Relaxed point defects in Ba2SrB18 (P4/mmm)

Each is one defect in a periodic cell, named by the atoms that it adds and removes. Nearby atoms may have rearranged, and its site needn't be the most stable one. Unless it was free, the lattice is the bulk crystal's, which may come from another functional.

One interstitial Co atom (B90Ba10CoSr5, net moment 2 μB), relaxed in r2SCAN with the lattice free:
106
Lattice="8.5246 -4.2417 0 4.2636 8.486 0 0 0 12.7312" pbc="T T T"
Sr 4.221 -0.006 0
Sr 8.086 -0.024 0
Co 2.135 4.234 0
Sr 4.708 4.249 0
Sr 8.573 4.231 0
Sr 4.267 8.477 0
B 6.375 -2.143 0.857
B 2.116 2.12 0.852
B 6.397 2.113 0.861
B 10.678 2.106 0.852
B 6.419 6.368 0.857
B 5.13 -2.135 2.103
B 7.645 -2.136 2.097
B 9.391 -2.143 2.107
B 2.141 -0.871 2.093
B 6.378 -0.886 2.106
B 2.137 0.862 2.087
B 6.382 0.86 2.109
B 10.66 0.858 2.09
B 3.396 2.104 2.104
B 5.137 2.116 2.101
B 7.657 2.109 2.101
B 9.399 2.122 2.104
B 2.134 3.368 2.09
B 6.412 3.365 2.109
B 10.657 3.363 2.087
B 6.416 5.112 2.106
B 10.653 5.097 2.093
B 3.403 6.369 2.107
B 5.15 6.362 2.097
B 7.664 6.361 2.103
B 6.39 -2.14 3.358
B 2.134 2.121 3.353
B 6.397 2.113 3.36
B 10.66 2.104 3.353
B 6.404 6.366 3.358
Ba 4.264 -0.01 4.248
Ba 8.524 -0.013 4.239
Ba 4.271 4.238 4.239
Ba 8.53 4.236 4.248
Ba 4.267 8.477 4.243
B 6.395 -2.135 5.111
B 2.137 2.118 5.11
B 6.397 2.113 5.112
B 10.658 2.107 5.11
B 6.399 6.36 5.111
B 5.14 -2.131 6.366
B 7.652 -2.13 6.366
B 9.403 -2.128 6.366
B 2.134 -0.877 6.366
B 6.396 -0.88 6.366
B 2.135 0.863 6.366
B 6.396 0.86 6.366
B 10.66 0.859 6.366
B 3.392 2.115 6.366
B 5.141 2.115 6.366
B 7.653 2.111 6.366
B 9.403 2.11 6.366
B 2.135 3.366 6.366
B 6.398 3.365 6.366
B 10.659 3.362 6.366
B 6.398 5.106 6.366
B 10.66 5.102 6.366
B 3.391 6.353 6.366
B 5.142 6.356 6.366
B 7.654 6.356 6.366
B 6.395 -2.135 7.621
B 2.137 2.118 7.622
B 6.397 2.113 7.62
B 10.658 2.107 7.622
B 6.399 6.36 7.621
Ba 4.264 -0.01 8.484
Ba 8.524 -0.013 8.493
Ba 4.27 4.238 8.493
Ba 8.53 4.236 8.484
Ba 4.267 8.477 8.489
B 6.39 -2.14 9.374
B 2.134 2.121 9.379
B 6.397 2.113 9.371
B 10.66 2.104 9.379
B 6.404 6.366 9.374
B 5.13 -2.135 10.629
B 7.645 -2.136 10.635
B 9.391 -2.143 10.625
B 2.141 -0.871 10.639
B 6.378 -0.886 10.625
B 2.137 0.862 10.645
B 6.382 0.86 10.623
B 10.66 0.858 10.642
B 3.396 2.104 10.628
B 5.137 2.116 10.631
B 7.657 2.109 10.631
B 9.399 2.122 10.628
B 2.134 3.368 10.642
B 6.412 3.365 10.623
B 10.657 3.363 10.645
B 6.416 5.112 10.625
B 10.653 5.097 10.639
B 3.403 6.369 10.625
B 5.149 6.362 10.635
B 7.664 6.361 10.629
B 6.375 -2.143 11.875
B 2.116 2.12 11.88
B 6.397 2.113 11.87
B 10.678 2.106 11.88
B 6.419 6.368 11.875
